Ba2NbS2Se2 (I4/mmm)

Ba2NbS2Se2 was modelled from Ba2TaS2Se2 (I4/mmm; itself a constructed crystal) by replacing Ta by Nb.

We optimised the atoms and lattice with plane-wave r2SCAN in our DFT code, keeping the symmetry. For comparison we relaxed it with the hybrid HSE06 (our DFT code) and PBEsol (our DFT code).

Computing times, on virtual CPUs of a shared Intel Xeon server
Method | k-points | One run
r2SCAN (our DFT code) | 8×8×8 | 2.8 min on 1 CPU
PBEsol (our DFT code) | 8×8×8 | 90 s on 1 CPU
rMS-RPBEl (VASP) | 8×8×8 | not given
TPSS (VASP) | 8×8×8 | not given
HSE06 (our DFT code) | 7×7×7 | 99 s on 8 CPUs
PBEsol+DMFT (w2dynamics) | 8×8×8 | not given
One run is the wall time to compute the 7-atom cell from scratch, at fixed geometry with those k-points, plus any analysis of its bands, orbitals and charges, which differs between methods. DMFT's k-points and times are for primitive cells, which can have fewer atoms, and one run covers its bands and all the iterations of its loop.

The formation energy's elemental references include the S8 molecule. The resistivity is only the part that phonons cause in a perfect, ordered crystal, by the Boltzmann equation with harmonic phonons and no thermal expansion. In tests, half of 74 compounds measured 1.1 to 2 times r2SCAN's value, or 1.2 to 2.1 times PBEsol's, in part from their defects. A quarter measured more, carbides often several times as much, and a few about a third less than was computed. The mean over directions is the inverse of the mean conductivity, and is near a polycrystal's value. HSE06 tends to make a metal's bands too wide and its moments too large, so a GGA is often nearer to measurement.

The crystal is tetragonal (I4/mmm). Its primitive cell in extended XYZ format, in Å:
7
Lattice="0 -4.8307 0 -4.8307 0 0 2.4153 -2.4153 -8.2502" pbc="T T T"
S 0 -2.415 0
S -2.415 0 0
Se -2.415 -2.415 -5.549
Se 0 -4.831 -2.701
Ba -2.415 -2.415 -2.302
Ba 0 -4.831 -5.949
Nb 0 0 0

Method | Formation energy (eV/atom) | Volume per atom (Å³) | Resistivity from phonons at 300 K (mean over directions), in μΩ cm | Bulk modulus (GPa)
r2SCAN | −1.896 | 27.50 | 109.0 | n/a
HSE06 | −1.779 | 27.13 | n/a | n/a
PBEsol | −1.674 | 26.36 | 81.2 | 64

It has no band gap in r2SCAN, and the states at the Fermi level are mainly Nb d and Se p. It has none in HSE06 either. Dynamical mean-field theory (PBEsol+DMFT in w2dynamics; U = 3 eV and J = 0.48 eV on Nb d; a static U of 3 eV on S p and 3 eV on Se p) describes the paramagnet at 600 K. Such results depend on U and J, and some true Mott insulators stay metals. The paramagnet is a Fermi liquid. It has a mass enhancement of 1.3 and no large unscreened d moment.

At 0 K, r2SCAN finds no imaginary vibration in a supercell of 189 atoms.